Relaxed structures from a DFT study of the reaction CH4(g) → CH3* + H* (dissociative adsorption; CH3 goes to the Ga rest atom and H to the Ga adatom) at an adatom and the nearest rest atom (bare Ga and bare Ga) on clean GaN(0001)-2×2 with Ga adatoms

They can include metastable forms and reference structures, such as a clean host or a free molecule. Learned potentials proposed many of the starting structures, and made any amorphous part.

A slab (B3F9Ga51H9N48), relaxed in r2SCAN+rVV10 with the first 45 atoms held:
120
Lattice="11.0051 0 0 -5.5026 9.5307 0 0 0 32.5" pbc="T T F"
F 3.091 1.156 6
F 8.459 2.099 6
F -0.544 3.099 6
F -2.412 4.332 6
F 2.956 5.276 6
F 4.958 6.276 6
F 3.091 7.509 6
F -2.546 8.453 6
F -0.544 9.453 6
B 3.668 0 6.457
B -1.834 3.177 6.457
B 3.668 6.354 6.457
H 9.171 0 6.987
H 0.917 1.588 6.987
H 6.42 1.588 6.987
H 3.668 3.177 6.987
H 0.917 4.765 6.987
H 6.42 4.765 6.987
H -1.834 6.354 6.987
H -4.585 7.942 6.987
H 0.917 7.942 6.987
N 3.668 0 7.997
N 9.171 0 7.997
N 0.917 1.588 7.997
N 6.42 1.588 7.997
N -1.834 3.177 7.997
N 3.668 3.177 7.997
N 0.917 4.765 7.997
N 6.42 4.765 7.997
N -1.834 6.354 7.997
N 3.668 6.354 7.997
N -4.585 7.942 7.997
N 0.917 7.942 7.997
Ga 1.834 0 8.635
Ga 7.337 0 8.635
Ga -0.917 1.588 8.635
Ga 4.586 1.588 8.635
Ga 1.834 3.177 8.635
Ga 7.337 3.177 8.635
Ga -0.917 4.765 8.635
Ga 4.585 4.765 8.635
Ga -3.668 6.354 8.635
Ga 1.834 6.354 8.635
Ga -0.917 7.942 8.635
Ga 4.585 7.942 8.635
N 1.825 0.005 10.578
N -0.908 1.583 10.578
N 4.589 1.595 10.577
N 1.832 3.173 10.57
N 7.328 3.182 10.578
N -0.914 4.772 10.576
N 4.595 4.76 10.578
N 7.334 6.349 10.57
N 1.825 6.358 10.578
N -0.908 7.937 10.578
N 4.589 7.948 10.576
N 1.832 9.526 10.57
Ga 9.171 0.003 11.223
Ga 6.422 1.59 11.223
Ga 3.669 3.18 11.223
Ga 9.17 3.175 11.207
Ga 0.919 4.767 11.222
Ga -1.834 6.357 11.223
Ga 3.667 6.352 11.206
Ga -4.583 7.944 11.223
Ga -1.835 9.529 11.207
Ga 0.917 1.587 11.251
Ga 6.419 4.764 11.25
Ga 0.917 7.941 11.251
N 9.168 3.172 13.147
N 3.666 6.349 13.147
N -1.837 9.526 13.147
N 9.167 0.005 13.156
N 0.918 1.589 13.216
N 6.426 1.587 13.156
N 3.664 3.182 13.156
N 0.924 4.764 13.156
N 6.42 4.766 13.216
N -1.839 6.359 13.156
N -4.579 7.941 13.156
N 0.918 7.943 13.216
Ga 7.352 0.026 13.828
Ga 4.585 1.587 13.798
Ga 10.057 1.59 13.822
Ga 1.849 3.204 13.828
Ga 7.354 3.151 13.822
Ga -0.918 4.764 13.798
Ga 4.554 4.767 13.822
Ga 1.851 6.327 13.822
Ga -3.653 6.38 13.828
Ga -0.948 7.944 13.823
Ga 4.585 7.941 13.798
Ga -3.651 9.504 13.822
N 4.585 1.588 15.668
N -0.918 4.764 15.668
N 4.585 7.942 15.667
N 7.351 0.024 15.798
N 10.058 1.588 15.794
N 1.848 3.201 15.798
N 7.352 3.151 15.794
N 4.556 4.765 15.794
N 1.849 6.328 15.794
N -3.654 6.378 15.798
N -0.947 7.942 15.794
N -3.653 9.505 15.794
Ga 0.916 1.587 16.11
Ga 6.419 4.764 16.11
Ga 0.916 7.941 16.11
Ga 3.682 0.024 16.55
Ga 6.391 1.588 16.547
Ga -1.82 3.201 16.547
Ga 3.682 3.152 16.547
Ga 0.889 4.766 16.548
Ga -1.82 6.33 16.548
Ga 3.682 6.378 16.549
Ga 6.392 7.942 16.547
Ga 3.682 9.506 16.548
Ga 4.587 1.59 18.202
Ga -0.917 4.765 18.202
Ga 4.586 7.943 18.202

A slab (B3CF9Ga51H13N48), relaxed in r2SCAN+rVV10 with the first 45 atoms held:
125
Lattice="11.0051 0 0 -5.5026 9.5307 0 0 0 32.5" pbc="T T F"
F 3.091 1.156 6
F 8.459 2.099 6
F -0.544 3.099 6
F -2.412 4.332 6
F 2.956 5.276 6
F 4.958 6.276 6
F 3.091 7.509 6
F -2.546 8.453 6
F -0.544 9.453 6
B 3.668 0 6.457
B -1.834 3.177 6.457
B 3.668 6.354 6.457
H 9.171 0 6.987
H 0.917 1.588 6.987
H 6.42 1.588 6.987
H 3.668 3.177 6.987
H 0.917 4.765 6.987
H 6.42 4.765 6.987
H -1.834 6.354 6.987
H -4.585 7.942 6.987
H 0.917 7.942 6.987
N 3.668 0 7.997
N 9.171 0 7.997
N 0.917 1.588 7.997
N 6.42 1.588 7.997
N -1.834 3.177 7.997
N 3.668 3.177 7.997
N 0.917 4.765 7.997
N 6.42 4.765 7.997
N -1.834 6.354 7.997
N 3.668 6.354 7.997
N -4.585 7.942 7.997
N 0.917 7.942 7.997
Ga 1.834 0 8.635
Ga 7.337 0 8.635
Ga -0.917 1.588 8.635
Ga 4.586 1.588 8.635
Ga 1.834 3.177 8.635
Ga 7.337 3.177 8.635
Ga -0.917 4.765 8.635
Ga 4.585 4.765 8.635
Ga -3.668 6.354 8.635
Ga 1.834 6.354 8.635
Ga -0.917 7.942 8.635
Ga 4.585 7.942 8.635
N 1.825 0.005 10.578
N -0.908 1.583 10.579
N 4.589 1.595 10.576
N 1.831 3.173 10.57
N 7.328 3.182 10.578
N -0.914 4.772 10.577
N 4.595 4.761 10.578
N 7.334 6.35 10.57
N 1.825 6.358 10.578
N -0.908 7.937 10.578
N 4.589 7.948 10.577
N 1.832 9.526 10.57
Ga 9.171 0.003 11.224
Ga 6.422 1.59 11.222
Ga 3.668 3.18 11.222
Ga 9.17 3.175 11.207
Ga 0.919 4.767 11.223
Ga -1.834 6.357 11.224
Ga 3.667 6.352 11.207
Ga -4.583 7.944 11.223
Ga -1.836 9.528 11.205
Ga 0.917 1.587 11.251
Ga 6.419 4.764 11.251
Ga 0.917 7.941 11.251
N 9.168 3.172 13.147
N 3.666 6.349 13.147
N -1.838 9.525 13.144
N 9.166 0.005 13.156
N 0.918 1.589 13.216
N 6.427 1.587 13.153
N 3.663 3.183 13.154
N 0.923 4.764 13.157
N 6.42 4.766 13.216
N -1.839 6.359 13.157
N -4.579 7.941 13.157
N 0.918 7.944 13.216
Ga 7.351 0.027 13.828
Ga 4.585 1.587 13.794
Ga 10.057 1.59 13.822
Ga 7.353 3.15 13.823
Ga 1.85 3.203 13.828
Ga -0.918 4.764 13.799
Ga 4.554 4.766 13.823
Ga 1.851 6.327 13.823
Ga -3.653 6.38 13.828
Ga -0.949 7.945 13.823
Ga 4.585 7.941 13.798
Ga -3.65 9.505 13.823
N 4.585 1.588 15.66
N -0.918 4.765 15.669
N 4.585 7.942 15.669
N 7.35 0.026 15.799
N 10.058 1.588 15.795
N 1.849 3.201 15.799
N 7.351 3.15 15.795
N 4.555 4.764 15.795
N 1.849 6.328 15.795
N -3.655 6.378 15.799
N -0.948 7.944 15.795
N -3.653 9.505 15.795
Ga 0.917 1.587 16.11
Ga 6.418 4.764 16.11
Ga 0.916 7.942 16.11
Ga 6.385 1.589 16.548
Ga 3.685 3.147 16.549
Ga -1.822 3.2 16.547
Ga 0.89 4.765 16.547
Ga -1.82 6.331 16.547
Ga 3.682 6.376 16.548
Ga 6.393 7.943 16.546
Ga 3.681 9.507 16.547
Ga 3.685 0.029 16.551
Ga 4.585 1.59 18.208
Ga -0.918 4.765 18.2
Ga 4.586 7.943 18.201
H 3.937 2.465 20.912
H 3.984 0.683 20.99
H 5.505 1.616 21.005
C 4.463 1.603 21.322
H 4.424 1.652 22.409

A slab (B3CF9Ga51H13N48), relaxed in r2SCAN+rVV10 with the first 45 atoms held:
125
Lattice="11.0051 0 0 -5.5026 9.5307 0 0 0 32.5" pbc="T T F"
F 3.091 1.156 6
F 8.459 2.099 6
F -0.544 3.099 6
F -2.412 4.332 6
F 2.956 5.276 6
F 4.958 6.276 6
F 3.091 7.509 6
F -2.546 8.453 6
F -0.544 9.453 6
B 3.668 0 6.457
B -1.834 3.177 6.457
B 3.668 6.354 6.457
H 9.171 0 6.987
H 0.917 1.588 6.987
H 6.42 1.588 6.987
H 3.668 3.177 6.987
H 0.917 4.765 6.987
H 6.42 4.765 6.987
H -1.834 6.354 6.987
H -4.585 7.942 6.987
H 0.917 7.942 6.987
N 3.668 0 7.997
N 9.171 0 7.997
N 0.917 1.588 7.997
N 6.42 1.588 7.997
N -1.834 3.177 7.997
N 3.668 3.177 7.997
N 0.917 4.765 7.997
N 6.42 4.765 7.997
N -1.834 6.354 7.997
N 3.668 6.354 7.997
N -4.585 7.942 7.997
N 0.917 7.942 7.997
Ga 1.834 0 8.635
Ga 7.337 0 8.635
Ga -0.917 1.588 8.635
Ga 4.586 1.588 8.635
Ga 1.834 3.177 8.635
Ga 7.337 3.177 8.635
Ga -0.917 4.765 8.635
Ga 4.585 4.765 8.635
Ga -3.668 6.354 8.635
Ga 1.834 6.354 8.635
Ga -0.917 7.942 8.635
Ga 4.585 7.942 8.635
N 1.825 0.005 10.578
N -0.908 1.583 10.579
N 4.589 1.595 10.576
N 1.831 3.172 10.57
N 7.328 3.182 10.578
N -0.914 4.771 10.577
N 4.595 4.76 10.578
N 7.334 6.349 10.57
N 1.825 6.358 10.579
N -0.908 7.937 10.578
N 4.589 7.948 10.577
N 1.832 9.526 10.57
Ga 9.171 0.003 11.223
Ga 6.422 1.59 11.222
Ga 3.668 3.18 11.222
Ga 9.17 3.175 11.207
Ga 0.919 4.767 11.223
Ga -1.834 6.356 11.223
Ga 3.667 6.352 11.207
Ga -4.583 7.944 11.223
Ga -1.835 9.528 11.206
Ga 0.917 1.587 11.25
Ga 6.419 4.764 11.251
Ga 0.917 7.941 11.25
N 9.168 3.172 13.147
N 3.666 6.349 13.147
N -1.837 9.525 13.145
N 9.167 0.005 13.156
N 0.918 1.59 13.216
N 6.428 1.587 13.154
N 3.664 3.183 13.154
N 0.924 4.764 13.157
N 6.42 4.766 13.216
N -1.839 6.359 13.156
N -4.579 7.941 13.156
N 0.918 7.943 13.216
Ga 7.352 0.027 13.828
Ga 4.585 1.587 13.795
Ga 10.057 1.59 13.822
Ga 7.353 3.15 13.823
Ga 1.85 3.203 13.828
Ga -0.918 4.764 13.798
Ga 4.554 4.766 13.823
Ga 1.851 6.327 13.822
Ga -3.653 6.38 13.828
Ga -0.949 7.945 13.823
Ga 4.585 7.941 13.798
Ga -3.65 9.505 13.822
N 4.586 1.588 15.661
N -0.918 4.764 15.669
N 4.585 7.941 15.669
N 7.35 0.025 15.799
N 10.058 1.588 15.795
N 7.351 3.15 15.795
N 1.849 3.201 15.799
N 4.555 4.764 15.795
N 1.849 6.328 15.795
N -3.654 6.378 15.798
N -0.947 7.943 15.794
N -3.652 9.505 15.794
Ga 0.917 1.587 16.11
Ga 6.419 4.763 16.11
Ga 0.916 7.941 16.11
Ga 6.385 1.588 16.547
Ga -1.822 3.2 16.547
Ga 0.89 4.764 16.547
Ga -1.82 6.331 16.546
Ga 3.682 6.375 16.546
Ga 6.394 7.943 16.545
Ga 3.681 9.508 16.546
Ga 3.685 0.028 16.551
Ga 3.685 3.147 16.55
Ga 4.587 1.585 18.211
Ga -0.917 4.765 18.199
Ga 4.586 7.941 18.197
H 3.645 0.701 20.932
H 4.236 2.385 20.96
H 5.392 1.029 21.073
C 4.395 1.376 21.34
H 4.305 1.396 22.426

A slab (B3CF9Ga51H13N48), relaxed in r2SCAN+rVV10 with the first 45 atoms held:
125
Lattice="11.0051 0 0 -5.5026 9.5307 0 0 0 32.5" pbc="T T F"
F 3.091 1.156 6
F 8.459 2.099 6
F -0.544 3.099 6
F -2.412 4.332 6
F 2.956 5.276 6
F 4.958 6.276 6
F 3.091 7.509 6
F -2.546 8.453 6
F -0.544 9.453 6
B 3.668 0 6.457
B -1.834 3.177 6.457
B 3.668 6.354 6.457
H 9.171 0 6.987
H 0.917 1.588 6.987
H 6.42 1.588 6.987
H 3.668 3.177 6.987
H 0.917 4.765 6.987
H 6.42 4.765 6.987
H -1.834 6.354 6.987
H -4.585 7.942 6.987
H 0.917 7.942 6.987
N 3.668 0 7.997
N 9.171 0 7.997
N 0.917 1.588 7.997
N 6.42 1.588 7.997
N -1.834 3.177 7.997
N 3.668 3.177 7.997
N 0.917 4.765 7.997
N 6.42 4.765 7.997
N -1.834 6.354 7.997
N 3.668 6.354 7.997
N -4.585 7.942 7.997
N 0.917 7.942 7.997
Ga 1.834 0 8.635
Ga 7.337 0 8.635
Ga -0.917 1.588 8.635
Ga 4.586 1.588 8.635
Ga 1.834 3.177 8.635
Ga 7.337 3.177 8.635
Ga -0.917 4.765 8.635
Ga 4.585 4.765 8.635
Ga -3.668 6.354 8.635
Ga 1.834 6.354 8.635
Ga -0.917 7.942 8.635
Ga 4.585 7.942 8.635
N 1.824 0.006 10.578
N -0.907 1.583 10.578
N 4.588 1.595 10.577
N 1.831 3.172 10.57
N 7.329 3.182 10.578
N -0.913 4.771 10.577
N 4.594 4.759 10.578
N 1.824 6.357 10.578
N 7.333 6.351 10.57
N -0.909 7.938 10.578
N 4.589 7.949 10.577
N 1.833 9.526 10.57
Ga 9.173 0.004 11.224
Ga 6.422 1.59 11.221
Ga 3.666 3.179 11.225
Ga 9.172 3.174 11.208
Ga 0.92 4.764 11.225
Ga 6.419 4.764 11.247
Ga -1.834 6.356 11.22
Ga 3.667 6.352 11.205
Ga -4.583 7.946 11.224
Ga 0.917 7.941 11.247
Ga -1.837 9.53 11.208
Ga 0.917 1.588 11.254
N 9.172 3.17 13.149
N 3.665 6.348 13.144
N -1.841 9.528 13.148
N 9.17 0.008 13.158
N 0.918 1.59 13.219
N 6.427 1.587 13.153
N 3.66 3.18 13.158
N 0.924 4.759 13.159
N 6.42 4.766 13.211
N -1.839 6.36 13.152
N -4.579 7.945 13.157
N 0.918 7.943 13.211
Ga 7.354 0.026 13.822
Ga 4.586 1.587 13.797
Ga 10.062 1.59 13.836
Ga 1.847 3.198 13.842
Ga 7.356 3.151 13.816
Ga -0.919 4.765 13.797
Ga 4.553 4.765 13.817
Ga 1.85 6.326 13.817
Ga -3.655 6.382 13.821
Ga -0.948 7.946 13.815
Ga 4.584 7.94 13.797
Ga -3.654 9.509 13.834
N 4.592 1.588 15.667
N -0.921 4.771 15.667
N 4.582 7.937 15.667
N 7.355 0.021 15.79
N 10.062 1.589 15.811
N 1.847 3.198 15.816
N 7.354 3.154 15.785
N 4.556 4.761 15.786
N 1.845 6.326 15.787
N -3.659 6.38 15.788
N -0.945 7.947 15.784
N -3.655 9.507 15.808
Ga 6.418 4.764 16.103
Ga 0.917 7.941 16.103
Ga 0.917 1.586 16.162
Ga 3.69 0.025 16.545
Ga 6.407 1.589 16.537
Ga -1.824 3.209 16.547
Ga -1.828 6.345 16.534
Ga 3.675 6.366 16.538
Ga 6.387 7.937 16.547
Ga 3.681 9.501 16.55
Ga 3.69 3.151 16.55
Ga 0.885 4.77 16.552
Ga 4.62 1.586 18.193
Ga -0.938 4.799 18.19
Ga 4.571 7.915 18.193
H 1.424 0.798 18.581
H -0.123 1.719 18.743
H 1.446 2.536 19.029
C 0.898 1.598 19.108
H 0.844 1.294 20.154
